Relaxed structures from a DFT study of these cases:
- an O vacancy near the interface of amorphous Al2O3 on amorphous InGaZnO4
- an O vacancy with added 2 H near the interface of amorphous Al2O3 on amorphous InGaZnO4

They can include metastable forms and reference structures, such as a clean host or a free molecule. Learned potentials proposed many of the starting structures, and made any amorphous part.

A periodic cell (Al52Ga20H2In20O157Zn20, charge +2), relaxed in r2SCAN:
271
Lattice="11 0 0 0 11 0 0 0 25.6374" pbc="T T T"
Ga 8.315 3.634 0.048
O 7.477 9.393 0.257
O 10.859 10.111 0.33
H 8.725 6.128 0.359
In 2.623 3.888 0.478
O 1.147 7.625 0.529
O 5.768 7.052 0.551
Zn 3.506 0.461 0.734
Zn 6.487 10.859 0.81
O 9.083 5.405 0.896
In 3.677 7.458 1.023
O 5.833 3.158 1.118
Ga 5.712 5.189 1.082
In 9.284 9.148 1.222
O 3.855 5.34 1.337
Zn 1.354 9.449 1.268
In 0.107 6.148 1.421
O 3.236 9.586 1.481
O 3.09 2.179 1.619
O 8.999 2.877 1.554
Zn 10.895 2.934 1.651
O 0.393 1.104 1.769
O 5.295 0.307 2.187
O 0.986 4.408 2.152
Ga 5.697 2.069 2.539
O 9.626 7.457 2.566
O 8.777 10.561 2.669
O 6.438 5.521 2.838
Ga 10.448 0.28 3.089
Zn 8.403 5.862 3.115
O 4.375 7.666 3.053
O 0.449 9.653 3.34
Ga 2.827 1.973 3.412
O 1.105 6.697 3.443
In 4.221 9.825 3.446
Zn 8.746 2.78 3.484
O 7.083 1.88 3.727
O 4.569 2.681 3.887
Ga 10.803 7.974 3.938
Zn 5.035 4.688 4.01
Ga 1.379 4.82 3.959
O 2.884 0.306 4.119
O 9.283 4.479 4.204
Zn 2.935 7.072 4.241
In 6.079 7.383 4.333
O 6.109 9.455 4.301
O 10.027 1.458 4.438
O 1.641 2.96 4.354
In 7.593 10.909 4.441
O 3.21 5.168 4.535
Zn 1.575 10.098 4.937
O 7.958 6.874 5.022
O 2.986 8.769 5.104
Ga 5.681 2.35 5.504
O 6.211 4.14 5.508
Zn 0.05 2.775 5.589
O 10.74 8.027 5.718
O 0.807 4.865 5.796
O 8.921 10.099 5.822
In 8.291 4.921 5.976
O 6.667 0.93 6.077
O 5.077 6.776 6.095
In 2.736 3.953 6.321
O 4.089 2.241 6.536
Zn 0.327 6.455 6.742
In 8.769 8.187 6.709
O 0.97 10.648 6.712
In 3.915 8.24 6.949
Zn 2.725 0.829 7.05
In 9.927 0.434 7.053
O 1.423 2.47 7.126
O 9.668 2.567 7.073
O 4.194 10.324 7.333
Zn 5.622 5.345 7.384
O 9.445 6.204 7.368
O 1.826 7.553 7.587
O 7.405 4.433 7.806
O 7.006 8.75 7.787
Ga 0.899 9.16 7.843
In 6.374 10.792 7.784
O 3.946 4.452 7.947
O 10.172 8.869 8.434
O 8.361 0.363 8.482
In 8.006 2.551 8.545
Ga 4.327 2.676 8.505
O 5.995 1.874 8.638
In 0.212 3.062 8.752
Zn 8.525 5.518 9.026
O 3.267 1.129 9.054
O 4.192 8.263 9.073
O 10.866 0.988 9.223
Ga 3.849 10.159 9.243
O 5.894 6.055 9.279
O 1.942 9.694 9.334
O 9.441 3.832 9.643
Zn 2.253 7.522 9.588
In 6.298 8.1 9.651
O 5.629 10.389 9.905
Zn 1.569 0.507 9.961
O 1.629 3.889 10.004
Ga 9.985 7.93 10.062
O 8.308 7.08 10.199
O 4.478 3.381 10.354
Ga 4.686 5.244 10.377
O 0.463 6.912 10.372
In 9.323 0.219 10.454
Zn 5.96 1.39 10.558
O 7.89 1.768 10.672
O 3.176 6.345 10.798
Ga 2.824 2.989 11.169
O 9.749 9.358 11.252
O 2.082 1.372 11.575
In 1.184 5.32 11.615
In 9.139 3.058 11.706
O 3.414 9.328 11.784
O 5.41 5.886 12.041
Zn 7.502 6.374 11.977
Ga 4.22 7.477 11.98
O 5.922 8.421 11.977
O 5.164 1.215 12.27
O 10.972 3.635 12.316
Zn 5.065 10.3 12.271
O 10.076 1.005 12.377
O 8.127 4.67 12.477
O 2.794 4.158 12.568
Ga 0.855 1.248 12.911
Ga 9.815 8.946 13.06
O 8.32 7.789 13.244
Ga 2.304 9.134 13.272
Zn 4.333 4.834 13.439
O 0.557 8.289 13.385
O 3.243 7.369 13.508
O 0.559 5.607 13.644
Ga 5.967 2.005 13.677
O 7.836 2.203 13.741
Ga 6.697 8.459 13.792
O 1.51 10.769 13.822
O 5.877 3.808 14.029
Al 0.025 3.994 14.11
Al 7.725 4.096 14.094
O 6.285 10.217 14.055
O 0.653 2.308 14.386
O 9.534 10.036 14.519
Al 0.662 7.002 14.619
In 9.356 1.157 14.802
O 9.395 3.82 14.902
O 7.444 5.615 15.063
O 3.076 9.258 15.097
O 5.727 7.633 15.241
O 4.119 5.705 15.336
Al 3.626 7.53 15.315
O 5.356 1.466 15.378
O 10.213 7.291 15.566
Al 1.892 10.476 15.568
O 1.968 6.782 15.74
Al 6.222 10.949 15.663
O 3.038 3.388 15.77
Al 5.811 5.738 15.849
O 0.666 4.258 16.014
Al 8.666 6.525 16.017
Al 9.824 9.034 15.979
Al 1.354 2.515 16.089
Al 2.45 5.054 16.066
O 7.869 0.346 16.226
O 2.191 1.001 16.308
O 8.193 8.29 16.321
Al 4.598 2.791 16.365
O 0.44 9.726 16.365
O 10.507 1.921 16.615
Al 9.78 3.62 16.733
O 5.731 4.142 16.795
O 5.548 9.781 16.794
Al 6.527 8.251 16.927
O 8.938 5.211 17.206
O 8.063 2.86 17.276
O 3.967 7.685 17.296
O 6.659 6.421 17.395
Al 7.281 4.392 17.63
O 2.732 10.202 17.742
Al 7.919 1.189 17.782
O 2.512 5.223 17.849
Al 4.188 9.345 17.824
O 4.272 1.95 17.873
Al 2.621 1.073 18.133
O 1.538 2.629 18.086
Al 0.989 9.624 18.075
Al 2.736 6.892 18.325
O 1.381 7.969 18.515
O 6.49 0.564 18.641
Al 10.871 1.829 18.64
O 10.297 3.565 18.598
O 10.223 9.124 18.61
Al 1.163 4.341 18.684
O 6.796 8.544 18.704
O 0.86 0.254 18.848
O 9.31 0.859 18.816
O 0.111 5.768 18.917
Al 7.244 6.842 19.145
Al 9.464 5.103 19.323
Al 10.739 7.47 19.276
Al 5.097 1.532 19.395
O 7.521 4.767 19.36
O 8.969 6.887 19.424
O 4.598 9.381 19.614
Al 9.524 10.337 19.682
Al 6.419 10.008 19.756
O 3.379 0.927 19.88
O 3.423 6.786 19.977
O 5.944 6.408 20.291
O 5.961 2.845 20.353
O 1.862 4.349 20.408
O 0.459 1.959 20.501
O 8.021 10.201 20.509
Al 0.98 0.233 20.73
Al 6.139 4.658 20.729
Al 4.879 7.801 20.69
O 2.096 9.8 20.788
O 5.606 0.369 20.893
Al 3.773 10.497 20.931
O 0.285 7.42 20.979
Al 2.988 5.529 21.125
O 10.486 10.347 21.123
O 9.731 4.881 21.167
Al 1.344 3.037 21.504
O 6.246 8.774 21.454
O 4.388 4.554 21.616
Al 6.534 1.731 21.669
Al 1.756 8.26 21.717
Al 0.172 5.83 21.911
O 3.677 8.33 21.961
Al 7.664 9.556 22.089
O 8.242 2.17 22.17
O 7.201 4.714 22.23
Al 8.789 3.892 22.303
O 1.974 6.353 22.378
O 1.074 0.408 22.545
O 2.7 2.435 22.524
O 0.56 4.091 22.65
O 3.877 10.929 22.762
Al 4.16 3.341 22.887
Al 10.754 10.181 22.921
O 9.127 9.091 22.99
O 5.606 2.328 23.059
O 7.099 10.998 23.093
O 5.28 6.464 23.315
O 0.914 8.739 23.296
Al 2.486 0.839 23.374
O 10.614 6.455 23.55
Al 4.305 7.832 23.506
Al 6.714 5.66 23.639
Al 8.404 1.179 23.698
Al 5.372 10.781 23.685
Al 9.39 7.628 23.885
O 9.312 3.957 24.049
O 9.982 0.519 24.057
O 7.739 7.054 24.157
O 5.403 9.076 24.22
Al 0.095 4.086 24.312
Al 1.351 7.11 24.336
O 4.112 3.464 24.649
O 3.076 7.498 24.65
O 2.058 0.566 25.034
O 7.527 2.002 24.987
Al 5.728 2.568 24.983
O 6.733 4.598 25.079
O 1.178 5.253 25.143
Al 6.598 8.1 25.109
O 5.188 0.753 25.164
O 0.462 2.687 25.318
Al 0.314 0.823 25.527
H 9.669 7.833 25.505

A periodic cell (Al52Ga20H2In20O157Zn20, charge +2), relaxed in r2SCAN:
271
Lattice="11 0 0 0 11 0 0 0 25.6374" pbc="T T T"
Ga 8.384 3.709 0.042
O 7.541 9.466 0.168
O 0.267 9.562 0.251
In 2.767 3.9 0.492
H 8.721 6.215 0.466
O 5.872 7.184 0.632
Zn 3.464 0.548 0.705
Zn 6.513 10.845 0.854
O 9.021 5.474 1.014
Ga 5.789 5.268 1.086
In 3.799 7.568 1.067
In 9.318 9.075 1.137
Zn 0.083 2.933 1.238
O 5.843 3.188 1.161
O 1.655 7.689 1.228
O 3.931 5.413 1.254
O 0.198 0.958 1.44
O 9.184 2.915 1.467
In 0.217 6.18 1.527
O 3.435 9.815 1.58
O 3.021 2.172 1.67
Zn 1.57 9.521 1.857
O 1.01 4.403 2.232
O 5.657 0.334 2.425
Ga 5.947 2.136 2.609
O 9.724 7.524 2.557
O 8.832 10.511 2.585
O 6.449 5.548 2.866
Ga 10.428 0.337 3.009
Zn 8.439 5.883 3.064
O 4.415 7.726 3.111
Zn 8.997 2.902 3.39
Ga 2.966 2.031 3.488
O 0.462 9.754 3.451
In 4.36 9.904 3.542
O 1.046 6.677 3.67
O 7.344 2.019 3.766
O 4.706 2.7 3.898
Zn 5.037 4.734 4.034
Ga 1.362 4.8 4.036
Ga 10.793 8.019 4.017
O 2.955 0.346 4.152
O 9.37 4.591 4.205
Zn 2.922 7.111 4.224
O 10.203 1.556 4.309
In 6.113 7.386 4.361
In 7.603 10.979 4.384
O 1.769 2.972 4.459
O 6.182 9.453 4.454
O 3.224 5.205 4.571
O 8.017 6.922 5
Zn 1.65 10.186 5.016
O 3.007 8.806 5.119
O 6.222 4.211 5.539
Ga 5.704 2.426 5.583
Zn 0.142 2.709 5.645
O 10.75 8.109 5.797
O 8.938 10.17 5.781
O 0.815 4.833 5.893
O 6.642 0.951 6.043
In 8.327 4.963 5.956
O 5.118 6.795 6.125
In 2.758 4.001 6.386
O 4.108 2.291 6.576
Zn 0.315 6.464 6.743
In 8.753 8.242 6.696
O 0.987 10.677 6.762
In 3.932 8.247 6.952
In 9.94 0.389 7.133
Zn 2.757 0.852 7.101
O 9.709 2.516 7.075
O 1.475 2.465 7.19
O 4.194 10.339 7.349
Zn 5.664 5.356 7.39
O 9.434 6.255 7.372
O 1.841 7.545 7.581
O 7.452 4.428 7.786
O 7.009 8.778 7.782
Ga 0.904 9.142 7.826
In 6.36 10.812 7.761
O 3.984 4.483 8.014
O 10.17 8.923 8.441
O 8.338 0.359 8.5
In 8.023 2.552 8.539
O 6.005 1.887 8.638
Ga 4.335 2.688 8.55
In 0.22 3.051 8.772
Zn 8.531 5.531 9.02
O 3.288 1.125 9.095
O 4.21 8.261 9.075
O 10.852 0.981 9.265
O 5.934 6.056 9.284
O 1.949 9.68 9.328
Ga 3.859 10.151 9.267
O 9.449 3.839 9.635
Zn 2.25 7.527 9.578
In 6.315 8.113 9.648
O 5.643 10.392 9.906
Zn 1.569 0.483 9.963
O 1.647 3.892 9.998
Ga 9.981 7.947 10.053
O 8.311 7.091 10.196
Ga 4.676 5.246 10.334
O 0.453 6.916 10.344
O 4.479 3.378 10.39
In 9.293 0.218 10.481
Zn 5.96 1.382 10.566
O 7.881 1.781 10.67
O 3.167 6.338 10.774
Ga 2.813 2.983 11.189
O 9.723 9.357 11.259
O 2.063 1.364 11.572
In 1.168 5.321 11.588
In 9.133 3.067 11.694
O 3.401 9.325 11.763
O 5.393 5.884 12.017
Zn 7.477 6.366 11.96
Ga 4.211 7.472 11.954
O 5.91 8.418 11.968
O 5.131 1.206 12.266
O 10.986 3.591 12.278
Zn 5.049 10.293 12.277
O 10.033 0.996 12.41
O 8.102 4.66 12.457
O 2.754 4.159 12.583
Ga 0.828 1.233 12.897
Ga 9.783 8.934 13.063
O 8.293 7.767 13.245
Ga 2.28 9.118 13.247
Zn 4.309 4.843 13.409
O 0.528 8.28 13.354
O 3.222 7.357 13.475
O 0.467 5.607 13.584
Ga 5.911 2.001 13.684
O 7.776 2.182 13.737
Ga 6.669 8.44 13.788
O 1.474 10.745 13.799
O 5.841 3.81 14.007
Al 0.023 3.968 14.073
Al 7.693 4.069 14.067
O 6.251 10.197 14.054
O 0.668 2.292 14.364
O 9.493 10.019 14.522
Al 0.611 6.987 14.575
In 9.31 1.143 14.778
O 9.376 3.778 14.843
O 7.416 5.578 15.052
O 3.043 9.241 15.075
O 5.695 7.6 15.222
O 4.071 5.684 15.321
Al 3.582 7.508 15.289
O 5.311 1.446 15.387
O 10.181 7.287 15.546
Al 1.852 10.451 15.542
O 1.921 6.759 15.682
Al 6.186 10.929 15.661
O 3.009 3.368 15.791
Al 5.767 5.698 15.814
O 0.634 4.238 15.931
Al 2.387 5.032 16.032
Al 8.637 6.514 15.981
Al 9.783 9.022 15.987
Al 1.344 2.482 16.07
O 7.828 0.336 16.222
O 2.186 0.961 16.298
O 8.15 8.265 16.305
Al 4.553 2.754 16.396
O 0.409 9.704 16.351
O 10.489 1.904 16.581
Al 9.782 3.618 16.663
O 5.693 4.107 16.771
O 5.516 9.75 16.787
Al 6.488 8.211 16.913
O 8.057 2.863 17.238
O 8.945 5.202 17.159
O 3.898 7.672 17.245
O 6.616 6.378 17.371
Al 7.256 4.389 17.574
Al 7.864 1.202 17.766
O 2.347 5.237 17.811
Al 4.147 9.318 17.803
O 2.676 10.151 17.76
O 4.236 1.921 17.913
O 1.519 2.586 18.049
Al 2.588 1.031 18.141
Al 0.934 9.595 18.065
Al 2.689 6.88 18.293
O 10.352 3.621 18.499
O 1.272 7.895 18.489
O 6.448 0.551 18.638
Al 10.85 1.829 18.597
O 10.147 9.135 18.57
O 6.753 8.487 18.695
O 0.81 0.238 18.832
O 9.268 0.905 18.793
Al 1.192 4.261 18.774
Al 7.213 6.779 19.123
O 7.461 4.735 19.307
Al 9.412 5 19.333
O 8.967 6.796 19.299
Al 10.657 7.496 19.314
Al 5.053 1.49 19.448
O 0.201 5.689 19.5
O 4.554 9.349 19.586
Al 9.463 10.37 19.635
Al 6.367 9.972 19.736
O 3.535 6.713 19.847
O 3.327 0.851 19.906
O 2.128 4.118 20.314
O 5.962 2.79 20.412
O 5.994 6.381 20.365
O 0.462 1.997 20.476
O 7.968 10.2 20.471
Al 0.948 0.264 20.709
Al 4.868 7.767 20.654
Al 6.152 4.614 20.76
O 1.996 9.77 20.827
O 5.572 0.317 20.908
Al 3.029 5.472 21.005
O 0.009 7.694 21.021
Al 3.708 10.393 20.963
O 9.574 4.625 21.057
O 10.4 10.466 21.073
O 6.212 8.755 21.415
Al 1.351 3.066 21.517
Al 0.062 5.84 21.527
Al 6.566 1.646 21.699
O 4.431 4.567 21.673
Al 1.62 8.203 21.731
O 1.864 6.396 21.939
O 3.655 8.345 21.913
Al 7.593 9.569 22.06
O 8.245 2.154 22.261
O 7.126 4.688 22.32
Al 8.754 3.9 22.397
O 2.687 2.439 22.548
O 0.612 4.256 22.532
O 0.979 0.412 22.555
Al 10.642 10.154 22.805
O 3.801 10.911 22.793
Al 4.185 3.292 22.884
O 9.068 9.106 22.911
O 7.1 0.027 23.078
O 5.554 2.146 23.086
O 10.11 6.17 23.052
Al 2.418 0.862 23.332
O 0.746 8.763 23.353
Al 4.227 7.988 23.526
O 5.113 6.527 23.566
Al 6.599 5.715 23.663
Al 9.327 7.546 23.661
Al 5.341 10.927 23.681
Al 8.405 1.167 23.771
O 9.391 3.925 24.102
Al 0.038 4.831 24.115
O 7.645 7.126 24.055
O 9.954 0.358 24.206
O 5.427 9.187 24.166
O 4.211 3.477 24.641
O 2.997 8.027 24.741
O 1.99 0.668 25.004
O 7.536 2.032 25.031
Al 1.242 8.015 24.987
Al 6.593 8.181 25.049
Al 5.758 2.565 25.051
O 6.769 4.67 25.123
O 0.552 6.318 25.081
O 5.18 0.771 25.263
O 0.897 3.674 25.259
H 9.601 7.836 25.33
Al 0.32 0.298 25.442

A periodic cell (Al52Ga20H2In20O157Zn20), relaxed in r2SCAN:
271
Lattice="11 0 0 0 11 0 0 0 25.6374" pbc="T T T"
Ga 8.337 3.637 0.078
O 7.609 9.457 0.137
O 0.277 9.865 0.082
H 8.691 6.101 0.296
In 2.607 3.91 0.464
O 5.784 7.135 0.592
Zn 3.553 0.537 0.707
Zn 6.937 0.14 0.813
O 9.056 5.391 0.845
O 1.382 7.751 0.919
In 3.669 7.531 1.047
In 9.43 9.113 1.041
O 5.759 3.17 1.124
Ga 5.702 5.233 1.066
O 3.847 5.403 1.218
In 0.177 6.106 1.376
Zn 0.02 2.832 1.534
O 9.105 2.845 1.523
O 3.314 9.763 1.536
O 0.306 0.884 1.598
O 3.003 2.182 1.639
Zn 1.434 9.734 1.797
O 0.982 4.339 2.222
O 5.707 0.27 2.337
O 8.701 10.633 2.342
O 9.65 7.486 2.454
Ga 5.798 2.111 2.573
O 6.421 5.493 2.812
Ga 10.293 0.293 3.024
Zn 8.391 5.919 3.107
O 4.305 7.682 3.056
O 0.327 9.706 3.402
Ga 2.823 2.032 3.462
Zn 8.871 2.92 3.46
O 1.036 6.68 3.491
In 4.218 9.862 3.483
O 7.232 2.025 3.694
O 4.588 2.663 3.886
Ga 10.725 7.953 3.934
O 2.796 0.314 4.035
Zn 5.021 4.691 4.011
Ga 1.351 4.829 3.999
In 7.325 10.913 4.132
O 9.399 4.604 4.168
Zn 2.862 7.097 4.235
O 10.126 1.497 4.37
In 6 7.324 4.353
O 1.667 2.991 4.48
O 3.208 5.195 4.538
O 5.974 9.385 4.465
O 7.916 6.841 4.98
Zn 1.526 10.179 5.017
O 2.887 8.809 5.08
O 8.771 10.057 5.395
O 6.187 4.178 5.526
Ga 5.599 2.421 5.569
Zn 0.084 3.025 5.717
O 10.662 8.114 5.715
O 6.492 0.888 5.885
O 0.847 4.988 5.866
In 8.352 4.851 5.991
O 4.999 6.826 6.147
In 9.709 0.626 6.37
In 2.75 4.104 6.435
O 4.021 2.339 6.605
In 8.655 8.232 6.56
O 9.427 2.788 6.733
O 0.804 10.806 6.717
Zn 0.278 6.577 6.792
In 3.815 8.323 6.932
Zn 2.6 0.971 7.153
O 1.36 2.623 7.258
O 4.08 10.428 7.302
Zn 5.651 5.441 7.401
O 9.402 6.305 7.371
O 1.711 7.735 7.628
In 6.311 10.842 7.648
O 7.372 4.492 7.831
O 7.035 8.849 7.782
Ga 0.791 9.36 7.916
O 8.43 0.476 8.061
O 4.001 4.529 8.057
In 8.052 2.589 8.463
O 6.036 1.889 8.597
Ga 4.372 2.732 8.577
O 10.093 9.066 8.627
In 0.286 3.125 8.974
Zn 8.515 5.561 9.016
O 3.264 1.217 9.136
O 4.159 8.36 9.053
Ga 3.834 10.258 9.208
O 5.919 6.165 9.292
O 1.917 9.813 9.375
O 9.414 3.82 9.605
Zn 2.26 7.639 9.598
In 6.295 8.196 9.649
O 10.9 1.185 9.65
O 5.644 10.431 9.822
In 9.319 10.899 9.905
O 1.814 3.932 10.06
Ga 10.004 7.909 10.148
Zn 1.601 0.539 10.185
O 8.334 7.08 10.244
Ga 4.713 5.295 10.346
O 4.597 3.42 10.408
O 0.518 6.939 10.401
Zn 6.088 1.304 10.537
O 8.039 1.494 10.551
O 3.221 6.422 10.782
Ga 2.957 2.99 11.248
O 9.799 9.392 11.303
In 1.311 5.372 11.617
In 9.177 2.819 11.671
O 2.201 1.407 11.76
O 3.385 9.364 11.847
Zn 7.552 6.256 11.948
O 5.465 5.938 12.031
Ga 4.244 7.524 11.981
O 5.902 8.505 11.965
O 10.951 3.718 12.128
O 5.219 1.244 12.245
Zn 5.026 10.342 12.345
O 8.144 4.508 12.407
O 2.884 4.225 12.58
O 10.143 1.151 12.829
Ga 0.969 1.291 13.104
Ga 9.813 8.916 13.081
O 8.321 7.725 13.218
Ga 2.295 9.12 13.329
Zn 4.4 4.917 13.433
O 0.57 8.249 13.426
O 3.277 7.34 13.516
Ga 5.938 2.039 13.698
O 0.658 5.556 13.692
Ga 6.709 8.432 13.748
O 7.791 2.181 13.817
Al 10.994 3.969 13.875
O 1.512 10.747 13.938
O 5.89 3.842 14.051
Al 7.775 4.046 14.067
O 6.277 10.188 14.056
O 1 2.615 14.364
O 9.499 9.915 14.575
Al 0.69 6.959 14.656
In 9.315 1.048 14.802
O 9.496 3.854 14.849
O 7.488 5.557 15.053
O 3.116 9.225 15.117
O 5.762 7.596 15.219
Al 3.676 7.501 15.319
O 5.33 1.436 15.386
O 4.152 5.687 15.361
O 10.239 7.21 15.601
Al 1.94 10.422 15.666
Al 6.208 10.918 15.654
Al 5.851 5.653 15.832
O 2.004 6.763 15.773
O 3.076 3.387 15.863
Al 8.686 6.455 16.036
Al 9.84 8.947 16.023
Al 1.398 2.525 16.122
Al 2.506 5.046 16.116
O 7.848 0.271 16.233
O 2.227 0.988 16.317
Al 4.605 2.74 16.42
O 0.711 4.257 16.444
O 8.216 8.206 16.363
O 0.459 9.647 16.392
O 10.543 1.871 16.467
Al 9.859 3.578 16.694
O 5.757 4.073 16.806
O 5.559 9.745 16.788
Al 6.529 8.194 16.909
O 8.091 2.783 17.214
O 8.944 5.132 17.21
O 3.998 7.671 17.28
O 6.657 6.364 17.381
Al 7.313 4.296 17.622
O 2.721 10.143 17.702
Al 7.918 1.136 17.768
Al 4.203 9.32 17.813
O 4.281 1.886 17.921
O 2.622 5.213 17.884
O 1.54 2.518 18.129
Al 0.979 9.55 18.101
Al 2.623 1.018 18.153
Al 2.774 6.882 18.314
Al 1.147 4.309 18.485
O 6.497 0.518 18.647
O 10.273 3.469 18.578
O 1.391 7.915 18.572
O 10.204 9.05 18.6
Al 10.894 1.779 18.704
O 6.788 8.486 18.695
O 9.331 0.795 18.767
O 0.86 0.171 18.867
O 0.113 5.712 18.919
Al 7.239 6.776 19.123
O 7.505 4.674 19.348
Al 9.475 5.005 19.302
Al 10.71 7.399 19.295
Al 5.094 1.455 19.443
O 8.955 6.795 19.401
O 4.591 9.333 19.596
Al 6.414 9.95 19.747
Al 9.505 10.282 19.652
O 3.361 0.811 19.9
O 3.513 6.749 19.921
O 1.899 4.239 20.275
O 5.986 6.356 20.317
O 5.958 2.771 20.395
O 0.445 1.886 20.517
O 8.011 10.17 20.5
Al 0.989 0.174 20.739
Al 6.153 4.596 20.728
Al 4.892 7.741 20.67
O 2.057 9.712 20.838
O 5.602 0.301 20.896
Al 2.991 5.442 20.977
O 0.141 7.435 21.019
Al 3.761 10.369 20.965
O 9.754 4.723 21.093
O 10.453 10.348 21.094
Al 1.355 3.023 21.433
O 6.248 8.726 21.421
O 4.405 4.53 21.586
Al 6.538 1.647 21.709
Al 1.706 8.123 21.725
Al 0.162 5.766 21.891
O 3.697 8.32 21.937
O 1.961 6.306 22.117
Al 7.615 9.554 22.091
O 8.228 2.165 22.176
Al 8.777 3.899 22.309
O 7.184 4.734 22.258
O 2.733 2.391 22.428
O 1.04 0.373 22.569
O 0.626 4.045 22.636
O 3.897 10.892 22.774
Al 4.159 3.323 22.861
O 9.08 9.046 22.947
Al 10.642 10.187 22.854
O 7.093 0.051 23.061
O 5.609 2.303 23.087
Al 2.505 0.84 23.302
O 0.782 8.774 23.28
O 10.245 6.112 23.363
O 5.117 6.423 23.497
Al 4.287 7.913 23.524
Al 8.416 1.241 23.726
Al 6.629 5.675 23.661
Al 9.351 7.497 23.727
Al 5.382 10.812 23.744
O 9.295 3.705 24.047
O 9.935 0.424 24.104
O 5.512 9.089 24.138
O 7.682 7.052 24.17
Al 0.064 4.082 24.279
O 4.069 3.428 24.624
O 3.048 8.149 24.71
Al 1.361 8.58 24.941
O 2.147 0.529 24.963
Al 5.692 2.574 25.01
O 7.508 1.903 25.107
O 6.717 4.555 25.067
Al 6.635 8.165 25.14
O 5.207 0.757 25.23
O 0.485 2.585 25.207
O 1.031 5.136 25.313
H 9.879 7.79 25.308
Al 0.392 0.76 25.378
